Relaxed structures from a DFT study of one Zn atom on free-standing monolayer 1H-NbS2 with two S vacancies, one in each face and as close as they can be

They can include metastable forms and reference structures, such as a clean host or a free molecule. Learned potentials proposed many of the starting structures, and made any amorphous part.

A slab (Nb16S30Zn), relaxed in rev-vdW-DF2:
47
Lattice="13.3287 0 0 -6.6643 11.543 0 0 0 17" pbc="T T F"
S 6.657 0.022 6.315
S 3.344 5.757 6.32
S 9.984 5.767 6.32
S 3.265 0.035 6.353
S 10.07 0.069 6.389
S 1.657 2.818 6.353
S 11.661 2.817 6.364
S 4.981 2.88 6.379
S 8.346 2.883 6.369
S -0.009 5.764 6.356
S 6.667 5.786 6.373
S -1.679 8.659 6.353
S 1.651 8.654 6.406
S 5.094 8.689 6.394
S 8.27 8.697 6.367
Nb 3.365 9.641 7.835
Nb 1.615 0.933 7.89
Nb 5.039 0.94 7.919
Nb 8.265 0.961 7.919
Nb 11.748 0.976 7.923
Nb 0.004 3.815 7.903
Nb 6.677 3.849 7.925
Nb 3.327 3.888 7.92
Nb 9.981 3.896 7.927
Nb -1.703 6.718 7.911
Nb 1.696 6.662 7.909
Nb 4.961 6.682 7.918
Nb 8.374 6.695 7.928
Nb -3.354 9.648 7.903
Nb -0.053 9.69 7.91
Nb 6.72 9.693 7.927
S 3.241 0.037 9.459
S 6.651 0.015 9.526
S 10.059 0.06 9.485
S 1.646 2.796 9.458
S 11.681 2.811 9.476
S 4.974 2.876 9.463
S 8.341 2.883 9.481
S -0.004 5.75 9.462
S -3.332 5.772 9.526
S 3.333 5.755 9.52
S 6.662 5.782 9.476
S 1.624 8.638 9.46
S -1.689 8.671 9.466
S 5.076 8.686 9.486
S 8.275 8.715 9.476
Zn 3.304 9.61 10.685

A slab (Nb16S30Zn), relaxed in rev-vdW-DF2:
47
Lattice="13.3287 0 0 -6.6643 11.543 0 0 0 17" pbc="T T F"
S 3.287 0.015 6.729
S 10.031 0.01 6.71
S 1.655 2.84 6.728
S 11.67 2.851 6.71
S 5.033 8.69 6.729
S 8.295 8.689 6.729
S 6.661 0.012 6.806
S 4.995 2.891 6.774
S 8.318 2.893 6.78
S 0.007 5.743 6.769
S 3.341 5.766 6.802
S 6.657 5.771 6.774
S 9.984 5.768 6.806
S -1.688 8.67 6.783
S 1.694 8.665 6.768
Nb 1.709 0.985 8.283
Nb 4.964 0.983 8.333
Nb 8.381 0.973 8.331
Nb 11.589 1.005 8.266
Nb -0.005 3.792 8.324
Nb 3.32 3.813 8.335
Nb 10.012 3.797 8.331
Nb 6.656 3.852 8.348
Nb -1.63 6.728 8.34
Nb 1.646 6.745 8.343
Nb 5.021 6.76 8.335
Nb 8.295 6.752 8.333
Nb -3.38 9.647 8.327
Nb 0.022 9.59 8.34
Nb 6.666 9.571 8.283
Nb 3.377 9.65 8.325
S 3.271 0.003 9.903
S 6.664 0.016 9.872
S 10.054 0.002 9.91
S 1.632 2.831 9.907
S 11.689 2.835 9.91
S 4.987 2.885 9.909
S 8.328 2.887 9.901
S 0.006 5.733 9.904
S 3.344 5.764 9.882
S 6.659 5.781 9.909
S 9.982 5.763 9.872
S -1.695 8.674 9.891
S 1.702 8.671 9.905
S 5.029 8.714 9.907
S 8.297 8.708 9.903
Zn 13.279 0.03 10.29
